Relaxed point defects in HfSiO4 (I41/amd)

Each is one defect in a periodic cell, named by the atoms that it adds and removes. Nearby atoms may have rearranged, and its site needn't be the most stable one. Unless it was free, the lattice is the bulk crystal's, which may come from another functional.

N in place of one O atom (Hf16NO63Si16, charge +1, atomic moments summing to 1.4 μB), loosely relaxed in r2SCAN:
96
Lattice="6.5819 -6.5819 5.9715 6.5819 6.5819 5.9715 -6.5819 -6.5819 5.9715" pbc="T T T"
O -1.212 -1.653 2.641
O 1.213 -1.653 2.641
Si 0 -1.637 3.732
Hf 3.309 1.648 3.74
O 3.302 -2.87 4.146
O 3.288 -0.432 4.144
O 0 -2.857 4.804
O 0 -0.411 4.796
Hf 0 -4.929 5.232
Si 3.291 -1.649 5.224
O -2.099 -4.934 5.631
O 2.099 -4.934 5.632
O 4.517 1.64 5.637
O -4.558 -4.977 5.664
O 4.558 -4.977 5.665
O 2.081 1.645 5.651
O 4.514 -1.652 6.297
O 2.075 -1.644 6.304
Si -3.31 -4.941 6.718
Si 3.31 -4.941 6.718
Hf 0.001 -1.641 6.717
Hf 6.582 -1.638 6.712
Si 3.301 1.642 6.72
Hf 6.582 4.792 6.683
O 0 -6.139 7.118
O 6.583 -3.762 7.085
O 0 -3.71 7.127
O 6.582 0.398 7.131
O 6.582 2.804 7.128
N 6.582 -6.291 7.385
O -3.315 -6.154 7.802
O 3.315 -6.154 7.802
O -3.296 -3.722 7.792
O 3.296 -3.722 7.792
O 3.304 0.428 7.801
O 3.309 2.859 7.799
Hf -3.284 -8.228 8.207
Hf 3.284 -8.228 8.206
Si 0 -4.928 8.202
Hf 3.289 -1.651 8.209
Si 6.582 1.599 8.221
Si 6.582 -4.797 8.307
O -1.217 -8.212 8.609
O 1.217 -8.212 8.61
O 5.37 -1.662 8.617
O 7.794 -1.662 8.617
O -1.214 -1.623 8.629
O 1.215 -1.622 8.629
O -1.213 -4.941 9.283
O 1.213 -4.94 9.284
O 5.351 -4.855 9.327
O 7.813 -4.855 9.327
O 5.368 1.631 9.294
O 7.797 1.631 9.294
Si 0 -8.205 9.679
Hf 3.273 -4.934 9.71
Si 0 -1.621 9.708
Si 6.582 -1.639 9.703
Hf 3.306 1.637 9.697
Hf 9.858 1.636 9.699
O 3.281 -9.451 10.117
O 3.295 -7.014 10.116
O 3.279 -2.862 10.115
O 9.885 -2.863 10.116
O 3.29 -0.429 10.115
O 9.874 -0.429 10.115
O 0 -9.429 10.75
O 0 -7.01 10.777
O 0 -2.866 10.767
O 6.582 -2.848 10.792
O 0 -0.41 10.811
O 6.582 -0.418 10.775
Hf 0 -11.462 11.085
Si 3.292 -8.231 11.195
Hf 0 -4.962 11.175
Hf 6.582 -4.922 11.231
Si 3.287 -1.646 11.193
Si 9.877 -1.646 11.192
O 2.066 -4.942 11.608
O 4.502 -4.937 11.623
O 2.069 -8.234 12.269
O 4.507 -8.226 12.276
O 2.064 -1.656 12.268
O 11.1 -1.656 12.268
O 4.501 -1.643 12.275
O 8.664 -1.643 12.274
Si 3.281 -4.94 12.692
Hf 6.583 -1.627 12.671
O 6.582 -6.146 13.094
O 6.582 -3.706 13.093
O 3.278 -6.154 13.772
O 3.273 -3.723 13.771
Hf 3.294 -8.233 14.182
Si 6.582 -4.925 14.157
O 5.368 -4.918 15.241
O 7.795 -4.918 15.242

N in place of one O atom (Hf16NO63Si16, charge +3), loosely relaxed in r2SCAN:
96
Lattice="6.5819 -6.5819 5.9715 6.5819 6.5819 5.9715 -6.5819 -6.5819 5.9715" pbc="T T T"
O -1.233 -1.757 2.655
O 1.187 -1.563 2.657
Si -0.033 -1.633 3.751
Hf 3.357 1.599 3.903
O 3.271 -2.874 4.135
O 3.267 -0.441 4.193
O 0.02 -2.832 4.84
O -0.064 -0.366 4.78
Hf 0.038 -4.914 5.233
Si 3.26 -1.678 5.246
O 2.104 -4.904 5.644
O -4.637 -5.125 5.741
O 4.55 -4.97 5.664
O -2.101 -4.897 5.66
O 2.12 1.613 5.731
O 4.538 1.645 5.686
O 2.057 -1.666 6.342
O 4.487 -1.679 6.307
Si -3.306 -5.087 6.673
Si 3.315 -4.944 6.726
Hf -0.016 -1.636 6.748
Hf 6.537 -1.557 6.688
Hf 6.562 4.857 6.737
Si 3.339 1.63 6.788
O 6.644 -3.658 7.044
O -0.027 -6.12 7.119
O -0.008 -3.692 7.139
O 6.59 0.453 7.144
O 6.608 2.854 7.136
N 6.661 -6.046 7.683
O -3.825 -3.849 7.725
O 3.227 -6.153 7.815
O 3.343 0.416 7.847
O 3.323 2.853 7.838
O -3.29 -6.169 7.862
Si 7.701 -4.445 7.929
O 3.365 -3.761 7.853
Hf -3.29 -8.269 8.216
Hf 3.269 -8.242 8.212
Si -0.052 -4.91 8.197
Hf 3.276 -1.654 8.24
Si 6.595 1.653 8.236
O 5.742 -5.813 8.462
O -1.236 -8.18 8.604
O 1.202 -8.169 8.602
O 7.782 -1.715 8.633
O -1.238 -1.601 8.646
O 5.352 -1.613 8.607
O 1.192 -1.591 8.664
O -1.272 -4.87 9.265
O 1.148 -4.922 9.306
O 5.386 1.665 9.32
O 7.819 1.658 9.296
O 7.835 -4.712 9.496
Si -0.017 -8.155 9.671
Hf 3.115 -4.957 9.683
Si -0.027 -1.584 9.745
Si 6.547 -1.646 9.705
Hf 3.322 1.638 9.684
Hf 9.862 1.65 9.684
O 3.316 -7.022 10.111
O 3.257 -2.876 10.118
O 9.922 -2.863 10.081
O 3.283 -0.422 10.145
O 9.842 -0.42 10.1
O 3.208 -9.476 10.155
O -0.016 -9.383 10.732
O -0.041 -6.951 10.768
O 6.467 -2.877 10.769
O -0.02 -2.831 10.8
O 6.595 -0.422 10.781
O -0.044 -0.379 10.874
Hf -0.052 -11.409 11.04
Si 3.262 -8.238 11.204
Hf 0.013 -4.901 11.224
Si 3.264 -1.657 11.204
Si 9.868 -1.652 11.18
Hf 6.665 -4.905 11.294
O 4.532 -4.935 11.456
O 2.083 -4.943 11.594
O 8.642 -1.694 12.249
O 4.463 -8.308 12.316
O 2.042 -8.155 12.279
O 2.05 -1.638 12.296
O 4.481 -1.632 12.283
O 11.075 -1.612 12.284
Si 3.352 -4.928 12.62
Hf 6.562 -1.611 12.673
O 6.578 -6.131 13.104
O 6.598 -3.7 13.097
O 3.345 -6.133 13.728
O 3.337 -3.727 13.718
Hf 3.271 -8.135 14.177
Si 6.597 -4.912 14.17
O 5.367 -4.899 15.234
O 7.803 -4.914 15.259

N in place of one O atom (Hf16NO63Si16, charge +2, atomic moments summing to 0.8 μB), loosely relaxed in r2SCAN:
96
Lattice="6.5819 -6.5819 5.9715 6.5819 6.5819 5.9715 -6.5819 -6.5819 5.9715" pbc="T T T"
O -1.234 -1.614 2.645
O 1.18 -1.556 2.603
Si -0.007 -1.609 3.724
Hf 3.273 1.633 3.714
O 3.331 -2.895 4.123
O 3.273 -0.449 4.132
O 0.032 -2.855 4.772
O -0.028 -0.409 4.821
Hf -0.002 -4.918 5.233
Si 3.297 -1.673 5.209
O -4.477 -4.981 5.634
O 2.419 -4.96 5.567
O -2.042 -4.928 5.627
O 2.044 1.642 5.622
O 4.482 1.639 5.606
O 4.968 -5.481 6.285
O 2.083 -1.667 6.294
O 4.521 -1.674 6.286
Si -3.247 -4.941 6.715
Hf 0.008 -1.631 6.716
Hf 6.592 -1.599 6.714
Si 3.269 1.63 6.69
Hf 6.557 4.863 6.685
Si 3.353 -5.032 6.858
O 0.056 -6.122 7.104
N 5.952 -6.071 7.14
O 0.048 -3.716 7.092
O 6.669 -3.711 7.082
O 6.568 0.44 7.119
O 6.555 2.857 7.126
O -3.277 -6.155 7.784
O -3.294 -3.73 7.788
O 3.364 -3.744 7.8
O 3.296 0.418 7.775
O 3.291 2.838 7.783
O 3.158 -6.2 7.92
Hf 3.26 -8.273 8.226
Hf -3.294 -8.21 8.193
Si 0.002 -4.914 8.197
Hf 3.296 -1.654 8.198
Si 6.557 1.643 8.2
Si 6.488 -4.767 8.281
O -1.228 -8.181 8.6
O 1.202 -8.237 8.613
O 5.379 -1.652 8.613
O -1.203 -1.63 8.628
O 1.224 -1.627 8.615
O 7.806 -1.616 8.619
O 7.756 -4.999 9.231
O -1.234 -4.927 9.255
O 1.189 -4.888 9.301
O 5.364 1.648 9.292
O 7.769 1.649 9.292
O 5.309 -4.785 9.363
Hf 9.8 1.629 9.564
Si -0.018 -8.185 9.677
Si 0.016 -1.608 9.703
Si 6.592 -1.624 9.702
Hf 3.332 1.625 9.658
Hf 3.233 -4.942 9.766
O 3.282 -9.471 10.115
O 3.254 -2.854 10.114
O 9.846 -2.867 10.099
O 3.301 -0.42 10.099
O 9.921 -0.421 10.101
O 3.292 -7.025 10.158
O -0.017 -9.419 10.745
O -0.001 -6.991 10.774
O -0.014 -2.835 10.781
O 6.605 -2.845 10.782
O 0.058 -0.384 10.794
O 6.591 -0.4 10.775
Hf 0.177 -11.42 11.062
Si 3.297 -8.255 11.207
Hf -0.04 -4.927 11.162
Hf 6.551 -4.92 11.227
Si 3.277 -1.634 11.185
Si 9.863 -1.648 11.18
O 2.03 -4.933 11.605
O 4.475 -4.94 11.62
O 2.071 -8.256 12.275
O 4.514 -8.269 12.286
O 11.074 -1.674 12.27
O 2.056 -1.613 12.266
O 4.496 -1.638 12.263
O 8.65 -1.639 12.266
Si 3.251 -4.94 12.666
Hf 6.578 -1.627 12.673
O 6.532 -6.139 13.12
O 6.517 -3.704 13.107
O 3.256 -6.156 13.743
O 3.239 -3.722 13.741
Hf 3.303 -8.252 14.18
Si 6.528 -4.917 14.179
O 7.797 -4.894 15.215
O 5.351 -4.914 15.341

N in place of one O atom (Hf42NO167Si42, charge -1), relaxed in r2SCAN:
252
Lattice="-13.1637 0 5.9715 -6.5819 -13.1637 0 3.2909 3.2909 14.9288" pbc="T T T"
O -4.502 -8.22 0.337
Si -3.292 -4.936 0.746
N -6.583 -12.741 1.117
O -6.582 -10.244 1.209
O -9.871 -12.73 1.826
O -3.287 -6.152 1.827
O -3.299 -3.722 1.828
Si -6.583 -11.53 2.232
Si -6.582 -4.936 2.238
Hf -3.275 -1.642 2.231
O -5.36 -1.644 2.649
O -7.804 -8.203 2.663
O -5.36 -8.203 2.664
O -1.23 -1.677 2.671
O -11.946 -11.516 3.318
O -7.799 -4.934 3.318
O -5.366 -4.936 3.319
O -7.795 -11.478 3.352
O -5.372 -11.48 3.351
Hf -9.857 -11.516 3.733
Si -6.583 -8.215 3.734
Hf -9.876 -4.935 3.729
Hf -3.289 -4.932 3.731
Si -6.575 -1.644 3.729
O -9.877 -9.44 4.148
O -9.876 -7.007 4.148
O -3.286 -7.006 4.15
O -9.865 -2.863 4.137
O -3.299 -2.864 4.149
O -3.29 -0.426 4.146
O -13.163 -9.44 4.811
O -6.582 -9.423 4.824
O -13.164 -7.006 4.815
O -6.584 -6.999 4.818
O -6.577 -2.86 4.809
O -6.576 -0.428 4.81
O -0.002 -0.43 4.808
Hf -13.162 -11.515 5.221
Hf -6.584 -11.509 5.211
Si -9.875 -8.224 5.226
Hf -13.164 -4.919 5.238
Hf -6.581 -4.932 5.226
Si -9.867 -1.648 5.221
Si -3.292 -1.644 5.223
O -17.638 -11.483 5.612
O -15.222 -11.521 5.648
O -11.091 -11.516 5.639
O -8.658 -11.517 5.648
O -11.084 -4.938 5.635
O -8.653 -4.933 5.64
O -4.507 -4.937 5.641
O -2.075 -4.936 5.642
O -15.237 -8.226 6.304
O -11.09 -8.226 6.308
O -8.659 -8.222 6.307
O -4.506 -8.222 6.308
O -11.073 -1.663 6.302
O -8.646 -1.644 6.296
O -4.507 -1.643 6.306
O -2.078 -1.645 6.305
Si -16.45 -11.513 6.716
Si -9.877 -11.518 6.72
Hf -13.166 -8.223 6.717
Hf -6.582 -8.225 6.717
Si -9.871 -4.935 6.718
Si -3.291 -4.937 6.721
Hf -13.164 -1.564 6.704
Hf -6.583 -1.642 6.717
O -13.161 -10.298 7.133
O -6.587 -10.297 7.13
O -13.165 -6.162 7.141
O -6.581 -6.15 7.135
O -13.165 -3.73 7.122
O -6.579 -3.717 7.133
O -6.577 0.43 7.133
O -0.004 0.427 7.128
O -16.453 -10.299 7.801
O -9.877 -10.301 7.801
O -9.874 -6.153 7.797
O -3.291 -6.154 7.801
O -9.865 -3.723 7.801
O -3.292 -3.721 7.8
O -9.874 0.434 7.798
O -3.298 0.429 7.8
Si -13.167 -11.516 8.21
Si -6.586 -11.519 8.203
Hf -16.459 -8.227 8.213
Hf -9.874 -8.226 8.212
Hf -3.292 -8.229 8.219
Si -13.165 -4.93 8.207
Si -6.581 -4.934 8.213
Hf -9.888 -1.642 8.203
Hf -3.292 -1.648 8.21
O -14.382 -8.227 8.625
O -11.947 -8.227 8.628
O -7.801 -8.225 8.623
O -5.368 -8.226 8.624
O -11.933 -1.676 8.643
O -7.801 -1.645 8.621
O -5.366 -1.647 8.625
O -1.219 -1.647 8.621
O -14.382 -11.516 9.291
O -11.949 -11.517 9.291
O -14.379 -4.936 9.295
O -11.949 -4.937 9.293
O -7.798 -4.935 9.292
O -5.365 -4.935 9.293
O -1.22 1.643 9.286
O 1.214 1.645 9.279
Hf -16.474 -11.515 9.703
Si -13.166 -8.226 9.704
Si -6.584 -8.228 9.703
Hf -9.875 -4.933 9.702
Hf -3.291 -4.946 9.712
Si -13.164 -1.65 9.698
Si -6.587 -1.646 9.701
Si -0.002 -1.648 9.7
Hf -3.292 1.645 9.704
O -16.452 -9.439 10.121
O -9.873 -9.443 10.118
O -9.872 -7.01 10.117
O -3.291 -7.019 10.118
O -9.865 -2.864 10.12
O -3.291 -2.866 10.118
O -9.873 -0.426 10.117
O -3.293 -0.432 10.116
O -13.165 -9.443 10.783
O -6.59 -9.448 10.776
O -13.166 -7.01 10.785
O -6.587 -7.009 10.78
O -13.164 -2.86 10.793
O -6.584 -2.862 10.782
O -6.584 -0.43 10.78
O -0.004 -0.431 10.777
Hf -13.168 -11.518 11.192
Si -16.454 -8.223 11.2
Si -9.871 -8.226 11.198
Si -3.291 -8.237 11.209
Hf -13.165 -4.932 11.195
Hf -6.581 -4.939 11.199
Si -9.872 -1.644 11.194
Si -3.291 -1.649 11.196
Hf 0.001 1.645 11.189
O -17.671 -11.518 11.617
O -15.237 -11.517 11.61
O -11.091 -4.937 11.61
O -8.658 -4.936 11.609
O -4.506 -4.946 11.614
O -2.077 -4.946 11.613
O -4.51 1.643 11.607
O -2.078 1.643 11.605
O 2.073 1.623 11.582
O -15.237 -8.226 12.28
O -11.091 -8.226 12.274
O -8.657 -8.227 12.278
O -4.523 -8.239 12.26
O -11.087 -1.645 12.276
O -8.656 -1.644 12.275
O -4.509 -1.647 12.273
O -2.075 -1.646 12.274
Hf -13.164 -8.226 12.689
Hf -6.569 -8.225 12.692
Si -3.291 -4.955 12.701
Si -9.874 -4.937 12.688
Hf -13.165 -1.642 12.682
Hf -6.582 -1.645 12.687
Hf 0.002 -1.645 12.686
Si -9.871 1.645 12.689
Si -3.293 1.642 12.687
O -13.159 -10.301 13.099
O -6.583 -10.305 13.095
O -13.165 -6.152 13.104
O -6.595 -6.144 13.096
O -13.165 -3.719 13.105
O -6.583 -3.717 13.102
O -6.58 0.429 13.098
O -0.007 0.428 13.093
O -16.453 -10.301 13.767
O -9.878 -10.304 13.765
O -9.876 -6.153 13.769
O -3.291 -6.156 13.791
O -9.873 -3.72 13.767
O -3.291 -3.718 13.761
O -9.869 0.428 13.767
O -3.293 0.425 13.765
Hf -9.872 -8.229 14.181
Si -13.166 -4.936 14.183
Si -6.585 -4.934 14.182
Hf -3.29 -1.653 14.182
Hf -9.874 -1.647 14.182
Si -6.578 1.645 14.178
Si -0.005 1.643 14.177
Hf -3.291 -8.283 14.26
O -14.378 -8.228 14.595
O -11.948 -8.226 14.592
O -7.814 -8.231 14.604
O -5.399 -8.19 14.569
O -11.948 -1.648 14.593
O -7.798 -1.647 14.593
O -5.366 -1.646 14.592
O -1.218 -1.644 14.595
O -14.382 -4.938 15.264
O -11.948 -4.936 15.262
O -7.803 -4.936 15.26
O -5.373 -4.93 15.265
O -7.796 1.645 15.252
O -5.363 1.643 15.258
O -1.226 1.648 15.252
O 1.201 1.628 15.259
Si -13.162 -8.228 15.675
Si -6.586 -8.223 15.674
Hf -9.874 -4.938 15.677
Hf -3.291 -4.948 15.672
Si -6.582 -1.646 15.673
Hf -9.873 1.644 15.667
Hf -3.288 1.645 15.675
O -16.454 -9.448 16.084
O -9.878 -9.443 16.088
O -9.877 -7.01 16.09
O -9.873 -2.866 16.084
O -3.291 -2.857 16.084
O -9.873 -0.437 16.081
O -3.291 -0.426 16.088
O -13.156 -9.448 16.747
O -6.579 -0.429 16.749
O -13.159 -7.009 16.751
O -6.585 -7.008 16.757
O -13.168 -2.864 16.751
O -6.583 -2.862 16.753
Si -9.874 -8.227 17.17
Hf -13.166 -4.939 17.171
Hf -6.578 -4.937 17.169
Si -9.873 -1.65 17.167
Hf -6.581 1.646 17.163
O -11.088 -4.931 17.581
O -8.656 -4.932 17.581
O -8.654 1.622 17.554
O -4.503 1.645 17.579
O -15.223 -8.239 18.232
O -11.09 -8.227 18.25
O -11.094 -1.654 18.24
O -8.653 -1.652 18.241
Si -9.872 1.618 18.633
Hf -13.176 -8.225 18.664
Si -9.872 -4.929 18.663
O -13.152 -6.144 19.068
O -13.167 -3.717 19.073
O -6.58 2.858 19.068
O -9.873 0.405 19.703
O -9.873 2.849 19.675
Si -13.163 -4.934 20.154
O -11.953 -1.648 20.563

N in place of one O atom (Hf42NO167Si42, atomic moments summing to 0.7 μB), loosely relaxed in r2SCAN:
252
Lattice="-13.1637 0 5.9715 -6.5819 -13.1637 0 3.2909 3.2909 14.9288" pbc="T T T"
O -4.505 -8.218 0.337
Si -3.29 -4.936 0.746
N -6.583 -12.741 1.159
O -6.582 -10.242 1.181
O -9.864 -12.73 1.833
O -3.288 -6.15 1.828
O -3.289 -3.719 1.825
Si -6.581 -4.924 2.242
Hf -3.287 -1.644 2.24
Si -6.583 -11.442 2.272
O -1.221 -1.671 2.65
O -7.801 -8.205 2.661
O -5.363 -8.205 2.661
O -5.363 -1.641 2.654
O -11.951 -11.517 3.322
O -7.806 -11.463 3.34
O -7.798 -4.929 3.32
O -5.365 -4.929 3.321
Hf -9.878 -11.512 3.739
Si -6.582 -8.212 3.737
Hf -9.873 -4.935 3.731
Hf -3.291 -4.933 3.733
Si -6.581 -1.643 3.732
O -9.878 -9.439 4.148
O -9.876 -7.007 4.148
O -3.288 -7.006 4.149
O -9.872 -2.861 4.144
O -3.294 -2.859 4.147
O -3.287 -0.426 4.147
O -13.166 -9.45 4.812
O -6.582 -9.428 4.82
O -13.165 -7.02 4.811
O -6.583 -7 4.82
O -6.582 -2.858 4.813
O -6.583 -0.428 4.813
O -0.001 -0.421 4.799
Hf -13.169 -11.521 5.228
Hf -6.584 -11.51 5.237
Si -9.875 -8.223 5.228
Hf -13.164 -4.955 5.221
Hf -6.582 -4.93 5.228
Si -9.871 -1.644 5.222
Si -3.291 -1.643 5.226
O -15.244 -11.519 5.64
O -11.092 -11.516 5.641
O -8.66 -11.516 5.646
O -11.09 -4.94 5.637
O -8.657 -4.934 5.639
O -4.507 -4.934 5.64
O -2.074 -4.933 5.639
O -17.681 -11.523 5.653
O -15.239 -8.229 6.305
O -11.091 -8.228 6.308
O -8.659 -8.223 6.307
O -4.506 -8.224 6.308
O -11.09 -1.646 6.299
O -8.657 -1.643 6.305
O -4.507 -1.643 6.306
O -2.075 -1.643 6.306
Si -16.456 -11.516 6.724
Si -9.877 -11.517 6.723
Hf -13.166 -8.237 6.72
Hf -6.583 -8.221 6.72
Si -9.874 -4.937 6.718
Si -3.29 -4.934 6.719
Hf -13.163 -1.696 6.693
Hf -6.583 -1.644 6.719
O -13.166 -10.306 7.133
O -6.585 -10.3 7.132
O -13.165 -6.173 7.134
O -6.582 -6.149 7.135
O -13.164 -3.753 7.126
O -6.581 -3.718 7.133
O -6.584 0.428 7.133
O -0.001 0.43 7.129
O -16.452 -10.298 7.802
O -9.876 -10.301 7.802
O -9.874 -6.152 7.799
O -3.29 -6.15 7.799
O -9.875 -3.72 7.798
O -3.29 -3.718 7.799
O -9.881 0.433 7.805
O -3.295 0.43 7.801
Si -13.164 -11.521 8.214
Hf -16.456 -8.224 8.213
Hf -9.874 -8.226 8.213
Hf -3.291 -8.226 8.211
Si -13.164 -4.959 8.214
Si -6.582 -4.933 8.214
Hf -9.876 -1.645 8.212
Hf -3.291 -1.644 8.212
Si -0.002 1.646 8.21
O -14.381 -8.23 8.627
O -11.948 -8.231 8.627
O -7.799 -8.225 8.624
O -5.366 -8.225 8.624
O -11.942 -1.671 8.622
O -7.799 -1.645 8.625
O -5.366 -1.645 8.624
O -1.216 -1.645 8.622
O -18.524 -11.464 9.312
O -14.38 -11.518 9.294
O -11.948 -11.518 9.293
O -14.379 -4.945 9.293
O -11.948 -4.946 9.292
O -7.798 -4.934 9.293
O -5.365 -4.935 9.293
O -1.217 1.644 9.29
O 1.215 1.645 9.286
Hf -16.452 -11.513 9.712
Si -13.164 -8.228 9.706
Si -6.583 -8.226 9.703
Hf -9.872 -4.936 9.704
Hf -3.291 -4.935 9.705
Si -13.163 -1.645 9.695
Si -6.582 -1.645 9.704
Si 0 -1.647 9.702
Hf -3.291 1.646 9.705
O -16.451 -9.439 10.121
O -9.872 -9.443 10.119
O -9.872 -7.01 10.118
O -3.29 -7.012 10.116
O -9.869 -2.861 10.118
O -3.29 -2.859 10.117
O -9.876 -0.427 10.119
O -3.291 -0.428 10.117
O -13.164 -9.444 10.786
O -6.584 -9.443 10.781
O -13.164 -7.012 10.786
O -6.583 -7.011 10.785
O -13.163 -2.856 10.786
O -6.582 -2.861 10.784
O -6.582 -0.429 10.784
O -0.001 -0.431 10.781
Si -16.454 -8.222 11.2
Si -9.872 -8.226 11.198
Si -3.291 -8.229 11.195
Hf -13.164 -4.933 11.198
Hf -6.581 -4.935 11.199
Si -9.873 -1.645 11.197
Si -3.291 -1.643 11.197
Hf -6.58 1.646 11.198
Hf 0.002 1.643 11.193
O -17.67 -11.518 11.617
O -15.237 -11.517 11.612
O -11.088 -4.935 11.609
O -8.655 -4.938 11.611
O -4.506 -4.932 11.609
O -2.075 -4.933 11.608
O -4.505 1.647 11.61
O -2.074 1.648 11.608
O 2.075 1.628 11.595
O -15.238 -8.224 12.28
O -11.087 -8.225 12.278
O -8.655 -8.225 12.277
O -4.511 -8.227 12.27
O -11.09 -1.644 12.276
O -8.657 -1.645 12.277
O -4.507 -1.641 12.276
O -2.074 -1.641 12.276
Hf -13.163 -8.226 12.69
Hf -6.581 -8.229 12.689
Si -9.872 -4.936 12.689
Si -3.29 -4.931 12.69
Hf -13.164 -1.644 12.685
Hf -6.582 -1.645 12.689
Hf 0 -1.646 12.688
Si -9.871 1.645 12.693
Si -3.289 1.649 12.689
O -13.16 -10.301 13.102
O -6.581 -10.302 13.098
O -13.163 -6.15 13.102
O -6.577 -6.154 13.106
O -13.163 -3.719 13.103
O -6.582 -3.72 13.102
O -6.579 0.43 13.101
O 0.001 0.429 13.1
O -16.453 -10.302 13.771
O -9.871 -10.299 13.769
O -9.873 -6.152 13.769
O -3.29 -6.141 13.772
O -9.873 -3.72 13.769
O -3.29 -3.708 13.764
O -9.869 0.428 13.771
O -3.289 0.434 13.768
Hf -9.87 -8.225 14.184
Hf -3.291 -8.228 14.177
Si -13.164 -4.935 14.183
Si -6.581 -4.935 14.184
Hf -9.873 -1.647 14.182
Hf -3.29 -1.638 14.182
Si -6.578 1.646 14.181
Si -0.001 1.646 14.178
O -14.378 -8.226 14.595
O -11.945 -8.225 14.595
O -7.793 -8.227 14.596
O -5.357 -8.232 14.611
O -11.948 -1.646 14.593
O -7.797 -1.646 14.594
O -5.365 -1.643 14.594
O -1.215 -1.643 14.594
O -14.38 -4.936 15.263
O -11.948 -4.936 15.263
O -7.799 -4.935 15.262
O -5.367 -4.927 15.265
O -7.795 1.645 15.258
O -5.363 1.647 15.261
O -1.214 1.65 15.261
O 1.218 1.645 15.255
Si -13.162 -8.226 15.674
Si -6.582 -8.224 15.681
Hf -9.872 -4.938 15.675
Hf -3.291 -4.913 15.673
Si -6.581 -1.645 15.674
Hf -9.871 1.641 15.67
Hf -3.288 1.651 15.675
O -16.454 -9.445 16.086
O -9.872 -9.44 16.088
O -9.873 -7.01 16.089
O -9.873 -2.866 16.085
O -3.29 -2.845 16.088
O -9.873 -0.436 16.085
O -3.289 -0.419 16.089
O -13.162 -9.443 16.753
O -13.162 -7.012 16.756
O -6.587 -7.007 16.758
O -13.165 -2.863 16.754
O -6.582 -2.86 16.756
O -6.581 -0.429 16.754
Si -9.874 -8.226 17.17
Hf -13.165 -4.937 17.169
Hf -6.581 -4.933 17.17
Si -9.873 -1.651 17.166
Hf -6.581 1.644 17.165
O -11.09 -4.941 17.581
O -8.658 -4.938 17.581
O -8.655 1.628 17.567
O -4.506 1.648 17.58
O -15.235 -8.227 18.242
O -11.092 -8.227 18.248
O -11.09 -1.657 18.244
O -8.656 -1.656 18.245
Si -9.872 1.631 18.644
Hf -13.165 -8.23 18.66
Si -9.874 -4.944 18.66
O -13.169 -6.155 19.078
O -13.164 -3.721 19.073
O -6.583 2.862 19.071
O -9.872 0.409 19.722
O -9.873 2.849 19.708
Si -13.165 -4.936 20.156
O -11.947 -1.649 20.565
